Relaxed structures: Fdd2 Sr3P4(010) on Pnma GeSe(100)

2 cells of Sr3P4(010) on 5 of GeSe(100), with [001] along [011]; the film is strained by +2.7% and +1.2% in the plane and −1.3% along its normal. The learned potential PET-MAD placed the film on the substrate, for up to three pairs of terminations. DFT then relaxed up to 6 Å on each side of the interface, with the rest of the substrate held and the rest of the film rigid, and the same atoms of each slab alone.

The strained slab of Fdd2 Sr3P4(010) alone (48 P and 36 Sr atoms), relaxed in r2SCAN+rVV10:
84
Lattice="3.7854 4.5711 0 -11.3563 9.1422 0 0 0 38.4" pbc="T T F"
P -3.729 3.946 7.182
Sr -0.985 5.548 7.217
Sr -8.556 7.833 7.216
P -7.514 10.802 7.182
P 2.006 4.919 8.36
P -5.565 7.205 8.36
P -3.803 5.762 8.471
P -7.588 12.619 8.471
Sr 1.145 1.865 8.64
Sr -2.64 8.722 8.641
P 0.246 4.524 9.772
P -7.325 6.81 9.772
Sr -2.688 2.999 9.884
Sr -6.474 9.856 9.883
Sr 2.918 4.133 11.371
Sr -4.653 6.418 11.371
P -1.639 7.908 11.46
P -9.21 10.194 11.46
P -1.869 2.319 12.807
P -3.657 3.759 12.763
Sr -0.836 5.318 12.778
Sr -8.407 7.604 12.778
P -5.654 9.176 12.807
P -7.442 10.616 12.763
Sr 0.961 1.907 14.149
P 1.89 5.076 14.107
P -5.68 7.362 14.107
Sr -2.824 8.764 14.149
Sr -2.824 3.053 15.688
P -1.886 6.225 15.731
P -9.457 8.51 15.731
Sr -6.609 9.91 15.688
P -1.872 8.043 17.03
P -9.443 10.329 17.03
P 0.122 2.623 17.076
Sr 2.955 4.178 17.058
Sr -4.616 6.464 17.058
P -3.663 9.48 17.076
P -1.637 2.195 18.391
Sr -0.836 5.259 18.44
Sr -8.407 7.544 18.44
P -5.423 9.052 18.391
Sr 1.056 1.827 19.962
P -3.524 5.624 20.011
Sr -2.73 8.684 19.962
P -7.309 12.481 20.011
Sr -2.729 3.033 21.342
P -1.764 6.045 21.327
P -9.335 8.33 21.327
Sr -6.514 9.889 21.342
P 0.024 4.605 21.371
P -7.547 6.89 21.371
P -0.002 2.791 22.672
Sr 2.854 4.192 22.714
Sr -4.717 6.478 22.714
P -3.788 9.647 22.672
P -3.779 3.939 24.295
Sr -0.931 5.339 24.252
Sr -8.502 7.624 24.252
P -7.564 10.796 24.295
Sr 1.063 1.893 25.622
P 2.015 4.909 25.64
P -3.765 5.758 25.594
P -5.556 7.194 25.64
Sr -2.723 8.749 25.622
P -7.55 12.614 25.594
Sr -2.745 2.984 27.028
P 0.255 4.479 26.952
P -7.316 6.764 26.952
Sr -6.53 9.841 27.028
Sr 3.004 4.126 28.518
Sr -4.566 6.412 28.518
P -1.642 7.937 28.606
P -9.213 10.223 28.606
Sr -0.762 5.28 29.755
Sr -8.333 7.565 29.755
P -1.938 2.333 29.953
P -5.724 9.189 29.953
P -3.721 3.76 30.057
P -7.506 10.616 30.057
Sr 0.892 2.115 31.157
P 1.954 5.086 31.225
P -5.616 7.372 31.225
Sr -2.893 8.972 31.157
